Relaxed crystal structures

Na2Ti4O9 (P-3c1), relaxed in r2SCAN:
{"group": "P-3c1", "cell": {"a": 5.149, "c": 14.884}, "sites": [["O", "6f", 0.3104, 0, 0.25], ["O", "12g", 0.2857, 0.349, 0.1021], ["Ti", "4c", 0, 0, 0.1531], ["Ti", "4d", "1/3", "2/3", 0.178], ["Na", "4d", "1/3", "2/3", 0.4722]]}

Hf7Ti2Bi6 (P-3c1), relaxed in r2SCAN:
{"group": "P-3c1", "cell": {"a": 5.683, "c": 28.054}, "sites": [["Hf", "6f", 0.3473, 0, 0.25], ["Bi", "12g", 0.3348, 0.3315, 0.0733], ["Hf", "4c", 0, 0, 0.1649], ["Hf", "4d", "1/3", "2/3", 0.1634], ["Ti", "4d", "1/3", "2/3", 0.3363]]}

Hf7Ti2Tl6 (P-3c1), relaxed in r2SCAN:
{"group": "P-3c1", "cell": {"a": 5.625, "c": 25.578}, "sites": [["Hf", "6f", 0.3313, 0, 0.25], ["Tl", "12g", 0.3393, 0.3342, 0.0551], ["Hf", "4c", 0, 0, 0.1542], ["Hf", "4d", "1/3", "2/3", 0.1555], ["Ti", "4d", "1/3", "2/3", 0.3427]]}

Hf7Ti2Hg6 (P-3c1), relaxed in r2SCAN:
{"group": "P-3c1", "cell": {"a": 5.571, "c": 23.956}, "sites": [["Hf", "6f", 0.3513, 0, 0.25], ["Hg", "12g", 0.3377, 0.3277, 0.0514], ["Hf", "4c", 0, 0, 0.1515], ["Hf", "4d", "1/3", "2/3", 0.148], ["Ti", "4d", "1/3", "2/3", 0.3497]]}

K2Ti4O9 (P-3c1), relaxed in r2SCAN:
{"group": "P-3c1", "cell": {"a": 5.221, "c": 16.421}, "sites": [["O", "6f", 0.3103, 0, 0.25], ["O", "12g", 0.2622, 0.3467, 0.1143], ["Ti", "4c", 0, 0, 0.1637], ["Ti", "4d", "1/3", "2/3", 0.1828], ["K", "4d", "1/3", "2/3", 0.47]]}

K2Al2Sb2O9 (P-3c1), relaxed in r2SCAN:
{"group": "P-3c1", "cell": {"a": 5.22, "c": 16.751}, "sites": [["O", "6f", 0.3049, 0, 0.25], ["O", "12g", 0.2899, 0.3582, 0.1168], ["Sb", "4c", 0, 0, 0.1638], ["Al", "4d", "1/3", "2/3", 0.1798], ["K", "4d", "1/3", "2/3", 0.4763]]}

Li2Al2Ta2O9 (P-3c1), relaxed in r2SCAN:
{"group": "P-3c1", "cell": {"a": 5.015, "c": 13.943}, "sites": [["O", "6f", 0.3163, 0, 0.25], ["O", "12g", 0.3206, 0.3627, 0.093], ["Ta", "4c", 0, 0, 0.1414], ["Al", "4d", "1/3", "2/3", 0.1788], ["Li", "4d", "1/3", "2/3", 0.4769]]}

Li2Ti2Ge2O9 (P-3c1), relaxed in r2SCAN:
{"group": "P-3c1", "cell": {"a": 4.978, "c": 13.788}, "sites": [["O", "6f", 0.324, 0, 0.25], ["O", "12g", 0.3148, 0.358, 0.0944], ["Ti", "4c", 0, 0, 0.1417], ["Ge", "4d", "1/3", "2/3", 0.1766], ["Li", "4d", "1/3", "2/3", 0.4705]]}

Li2Hf2Ti2O9 (P-3c1), relaxed in r2SCAN:
{"group": "P-3c1", "cell": {"a": 5.241, "c": 14.319}, "sites": [["O", "6f", 0.2979, 0, 0.25], ["O", "12g", 0.3031, 0.3364, 0.0927], ["Ti", "4c", 0, 0, 0.1421], ["Hf", "4d", "1/3", "2/3", 0.1763], ["Li", "4d", "1/3", "2/3", 0.4615]]}

Na2Hf2Ti2O9 (P-3c1), relaxed in r2SCAN:
{"group": "P-3c1", "cell": {"a": 5.325, "c": 15.12}, "sites": [["O", "6f", 0.2996, 0, 0.25], ["O", "12g", 0.2795, 0.3368, 0.0997], ["Ti", "4c", 0, 0, 0.1485], ["Hf", "4d", "1/3", "2/3", 0.181], ["Na", "4d", "1/3", "2/3", 0.4709]]}

Li2Pt2Ti2O9 (P-3c1), relaxed in r2SCAN:
{"group": "P-3c1", "cell": {"a": 5.049, "c": 14.189}, "sites": [["O", "6f", 0.3059, 0, 0.25], ["O", "12g", 0.3165, 0.3457, 0.0902], ["Ti", "4c", 0, 0, 0.1417], ["Pt", "4d", "1/3", "2/3", 0.1765], ["Li", "4d", "1/3", "2/3", 0.4732]]}

Ag2Pt2Ti2O9 (P-3c1), relaxed in r2SCAN:
{"group": "P-3c1", "cell": {"a": 5.119, "c": 16.002}, "sites": [["O", "6f", 0.3079, 0, 0.25], ["O", "12g", 0.304, 0.3445, 0.1086], ["Ti", "4c", 0, 0, 0.1558], ["Pt", "4d", "1/3", "2/3", 0.185], ["Ag", "4d", "1/3", "2/3", 0.4803]]}

Li2Pt2Ti2O9 (P-3c1), relaxed in r2SCAN:
{"group": "P-3c1", "cell": {"a": 5.105, "c": 13.854}, "sites": [["Li", "4c", 0, 0, 0.139], ["Pt", "4d", "1/3", "2/3", 0.0116], ["Ti", "4d", "1/3", "2/3", 0.3084], ["O", "6f", 0.3458, 0, 0.25], ["O", "12g", 0.0348, 0.3708, 0.9175]]}

Li2Pt2Ti2O9 (P-1), relaxed in r2SCAN:
{"group": "P-1", "cell": {"a": 5.228, "b": 4.978, "c": 6.974, "alpha": 92.65, "beta": 90.04, "gamma": 118.55}, "sites": [["Pt", "2i", 0.3205, 0.6628, -0.0023], ["Ti", "2i", 0.2821, 0.3119, 0.3564], ["Li", "2i", 0.6669, 0.0177, 0.3436], ["O", "2i", 0.3706, 0.0338, 0.164], ["O", "2i", 0.0143, 0.3503, 0.1692], ["O", "2i", 0.6106, 0.6345, 0.1669], ["O", "2i", 0.3917, 0.6714, 0.5026], ["O", "1b", 0, 0, 0.5]]}
